Relaxed structures: LaTi2Zn9

The amount of Zr in LaTi2Zn9 was varied, by putting it in place of one Ti atom in cells of 48 and 24 atoms. In each cell the atoms and the lattice relaxed.

LaTi2Zn9 (R-3m), spin-polarized, relaxed in PBEsol:
{"group": "R-3m", "cell": {"a": 5.148, "c": 24.826}, "sites": [["La", "3a", 0, 0, 0], ["Ti", "6c", 0, 0, 0.1476], ["Zn", "3b", 0, 0, 0.5], ["Zn", "6c", 0, 0, 0.3354], ["Zn", "18h", 0.0085, 0.5043, 0.9121]]}

Zr substituting for Ti in LaTi2Zn9 (R-3m), 12.5% Zr, spin-polarized, relaxed in r2SCAN:
{"group": "R3m", "cell": {"a": 10.423, "c": 25.005}, "sites": [["La", "3a", 0, 0, 0.9989], ["La", "9b", 0.1669, 0.3337, 0.3335], ["Ti", "3a", 0, 0, 0.8522], ["Ti", "9b", 0.0001, 0.5, 0.1476], ["Ti", "9b", 0.1682, 0.3363, 0.1859], ["Zn", "3a", 0, 0, 0.3357], ["Zn", "3a", 0, 0, 0.5], ["Zn", "3a", 0, 0, 0.6643], ["Zn", "9b", 0.0015, 0.5008, 0.5], ["Zn", "9b", 0.0812, 0.1623, 0.754], ["Zn", "9b", 0.0855, 0.171, 0.5791], ["Zn", "9b", 0.1637, 0.0819, 0.2469], ["Zn", "9b", 0.1667, 0.3334, 0.6687], ["Zn", "9b", 0.1668, 0.3335, 0.9981], ["Zn", "9b", 0.1705, 0.0852, 0.4209], ["Zn", "18c", 0.0042, 0.2536, 0.0871], ["Zn", "18c", 0.0855, 0.4145, 0.5791], ["Zr", "3a", 0, 0, 0.1473]]}

Zr substituting for Ti in LaTi2Zn9 (R-3m), 12.5% Zr, spin-polarized, relaxed in PBEsol:
{"group": "R3m", "cell": {"a": 10.327, "c": 24.851}, "sites": [["La", "3a", 0, 0, 0.9992], ["La", "9b", 0.1669, 0.3337, 0.3335], ["Ti", "3a", 0, 0, 0.8524], ["Ti", "9b", 0.1667, 0.3334, 0.4808], ["Ti", "9b", 0.1685, 0.3371, 0.1861], ["Zn", "3a", 0, 0, 0.3357], ["Zn", "3a", 0, 0, 0.5002], ["Zn", "3a", 0, 0, 0.6643], ["Zn", "9b", 0, 0.5, 0.6646], ["Zn", "9b", 0.0013, 0.5006, 0.5], ["Zn", "9b", 0.0811, 0.1621, 0.7544], ["Zn", "9b", 0.0856, 0.1712, 0.5788], ["Zn", "9b", 0.1634, 0.0817, 0.2464], ["Zn", "9b", 0.1668, 0.3335, 0.6688], ["Zn", "9b", 0.1705, 0.0853, 0.4212], ["Zn", "18c", 0.0046, 0.2544, 0.0876], ["Zn", "18c", 0.0856, 0.4144, 0.5788], ["Zr", "3a", 0, 0, 0.1465]]}

Zr substituting for Ti in LaTi2Zn9 (R-3m), 25% Zr, spin-polarized, relaxed in r2SCAN:
24
Lattice="-2.6087 4.5184 0 2.6087 4.5184 0 -2.6087 1.5061 -16.7477" pbc="T T T"
Zn -2.609 4.518 -16.727
Zn -1.277 3.749 -14.59
Zn -2.609 6.057 -14.59
Zn -1.332 8.268 -14.59
Zr 0 6.025 -13.053
Zn -2.609 4.518 -12.559
Ti -2.609 7.531 -12.062
Zn -2.609 2.982 -10.529
Zn -3.939 5.286 -10.529
Zn -1.279 5.286 -10.529
Zn -2.609 4.518 -8.402
La 0 3.012 -8.332
Zn 0 6.025 -8.296
Zn -1.338 5.252 -6.163
Zn 1.338 5.252 -6.163
Zn 0 7.569 -6.163
Ti 0 3.012 -4.66
Zn 0 6.025 -4.188
Ti -2.609 4.518 -3.71
Zn -1.272 2.278 -2.214
Zn 0 4.481 -2.214
Zn -1.336 6.796 -2.214
Zn 0 6.025 -0.076
La -2.609 4.518 -0.048

Zr substituting for Ti in LaTi2Zn9 (R-3m), 25% Zr, spin-polarized, relaxed in PBEsol:
24
Lattice="-2.5866 4.4802 0 2.5866 4.4802 0 -2.5866 1.4934 -16.6164" pbc="T T T"
Zn -2.587 4.48 -16.591
Zn -1.262 3.716 -14.463
Zn -2.587 6.009 -14.463
Zn -1.324 8.196 -14.463
Zr 0 5.974 -12.966
Zn -2.587 4.48 -12.457
Ti -2.587 7.467 -11.957
Zn -2.587 2.955 -10.456
Zn -3.907 5.243 -10.456
Zn -1.266 5.243 -10.456
La 0 2.987 -8.274
Zn -2.587 4.48 -8.337
Zn 0 5.974 -8.229
Zn -1.329 5.206 -6.106
Zn 1.329 5.206 -6.106
Zn 0 7.508 -6.106
Ti 0 2.987 -4.63
Zn 0 5.974 -4.156
Ti -2.587 4.48 -3.675
Zn -1.259 2.26 -2.206
Zn 0 4.441 -2.206
Zn -1.328 6.74 -2.206
Zn 0 5.974 -0.078
La -2.587 4.48 -0.042
